Relaxed structures: Fm-3m Rb2S(110) on Fd-3m CoAl2O4(110)

1 cell of Rb2S(110) on 1 of CoAl2O4(110), with [1-10] along [1-10]; the film is strained by +4.5% and +4.5% in the plane and −3.7% along its normal. The learned potential PET-MAD placed the film on the substrate, for up to three pairs of terminations. DFT then relaxed up to 6 Å on each side of the interface, with the rest of the substrate held and the rest of the film rigid, and the same atoms of each slab alone.

The interface (28 Al, 14 Co, 56 O, 14 Rb and 7 S atoms), relaxed in r2SCAN+rVV10:
119
Lattice="5.7049 0 0 0 8.0679 0 0 0 51.2" pbc="T T F"
O 2.859 3.457 6.811
Al 2.854 5.051 7.337
O 2.854 6.868 7.291
Co 2.853 2.072 8.114
O 1.371 0.87 8.562
O 4.334 0.868 8.563
O 1.527 5.236 8.566
O 4.176 5.238 8.569
Al 1.568 7.185 8.633
Al 4.139 7.184 8.636
Co 5.703 4.154 8.698
O 0.001 7.143 9.623
Al 0 1.057 9.762
O 2.852 6.906 9.913
Al 2.852 5.024 10.03
O 0 2.91 10.068
O 2.853 3.168 10.067
O 1.244 1.122 11.348
O 4.46 1.121 11.347
Al 1.44 2.994 11.34
Al 4.265 2.995 11.34
Co 0 6.098 11.335
Co 2.852 0.091 11.414
O 1.56 4.929 11.374
O 4.144 4.93 11.375
O 0 2.91 12.609
O 2.852 3.141 12.609
Al 0 1.008 12.772
Al 2.852 5.042 12.772
O 2.852 6.944 12.936
O 0 7.175 12.936
O 1.263 0.893 14.199
O 4.442 0.893 14.199
Co 2.852 2.017 14.199
Co 0 4.034 14.199
O 1.59 5.158 14.199
O 4.115 5.158 14.199
Al 1.426 7.059 14.199
Al 4.279 7.059 14.199
O 2.852 6.944 15.461
O 0 7.175 15.461
Al 0 1.008 15.625
Al 2.852 5.042 15.625
O 0 2.91 15.788
O 2.852 3.141 15.788
Co 2.852 0 17.051
O 1.263 1.124 17.051
O 4.442 1.124 17.051
Al 1.426 3.025 17.051
Al 4.279 3.025 17.051
O 1.59 4.927 17.051
O 4.115 4.927 17.051
Co 0 6.051 17.051
O 0 2.91 18.314
O 2.852 3.141 18.314
Al 0 1.008 18.477
Al 2.852 5.042 18.477
O 2.852 6.944 18.641
O 0 7.175 18.641
O 1.263 0.893 19.904
O 4.442 0.893 19.904
Co 2.852 2.017 19.904
Co 0 4.034 19.904
O 1.59 5.158 19.904
O 4.115 5.158 19.904
Al 1.426 7.059 19.904
Al 4.279 7.059 19.904
O 2.852 6.944 21.166
O 0 7.175 21.166
Al 0 1.008 21.33
Al 2.852 5.042 21.33
O 0 2.91 21.493
O 2.852 3.141 21.493
Co 2.857 0.109 22.652
O 1.566 4.924 22.724
O 4.123 4.93 22.719
O 1.248 1.145 22.771
O 4.475 1.133 22.777
Al 1.424 3.024 22.763
Al 4.285 3.017 22.762
Co 5.7 6.079 22.791
O 2.856 3.154 24.02
O 0.008 2.939 24.065
Al 2.825 5.036 24.1
O 2.796 6.945 24.161
Al 0.061 1.071 24.32
O 0.056 7.179 24.465
O 4.141 5.351 25.412
Al 4.142 7.167 25.382
Al 1.587 7.153 25.495
O 4.431 0.834 25.577
O 1.411 0.891 25.603
O 1.523 5.113 25.569
Co 2.971 2.09 25.728
Co 5.479 4.03 25.662
O 3.892 3.428 26.838
Al 2.844 4.957 26.85
O 2.9 6.898 26.786
Rb 0.012 1.805 28.093
S 1.847 4.672 28.862
Rb 4.818 6.317 28.988
Rb 2.351 2.483 31.165
S 5.119 0.493 31.272
Rb 2.186 6.735 31.406
Rb 5.134 2.536 33.873
S 2.279 4.51 33.874
Rb 5.129 6.486 33.872
S 5.131 0.476 36.502
Rb 2.276 2.452 36.5
Rb 2.281 6.57 36.501
Rb 5.134 2.536 39.129
S 2.279 4.51 39.13
Rb 5.129 6.486 39.128
Rb 2.275 2.412 41.699
Rb 2.278 6.609 41.703
S 5.124 0.478 41.867
S 2.267 4.513 44.161
Rb 5.13 2.693 44.393
Rb 5.124 6.336 44.403

The strained slab of Fm-3m Rb2S(110) alone (14 Rb and 7 S atoms), relaxed in r2SCAN+rVV10:
21
Lattice="5.7049 0 0 0 8.0679 0 0 0 28.8" pbc="T T F"
Rb 5.129 2.667 6.5
Rb 5.124 6.312 6.508
S 2.266 4.492 6.743
S 5.128 0.465 9.033
Rb 2.278 2.393 9.201
Rb 2.281 6.593 9.195
Rb 5.136 2.525 11.77
S 2.281 4.499 11.771
Rb 5.131 6.474 11.769
S 5.134 0.465 14.399
Rb 2.279 2.44 14.397
Rb 2.284 6.558 14.398
Rb 5.136 2.525 17.026
S 2.281 4.499 17.027
Rb 5.131 6.474 17.025
Rb 2.277 2.4 19.596
Rb 2.28 6.598 19.599
S 5.126 0.467 19.764
S 2.27 4.501 22.058
Rb 5.133 2.682 22.29
Rb 5.127 6.325 22.3
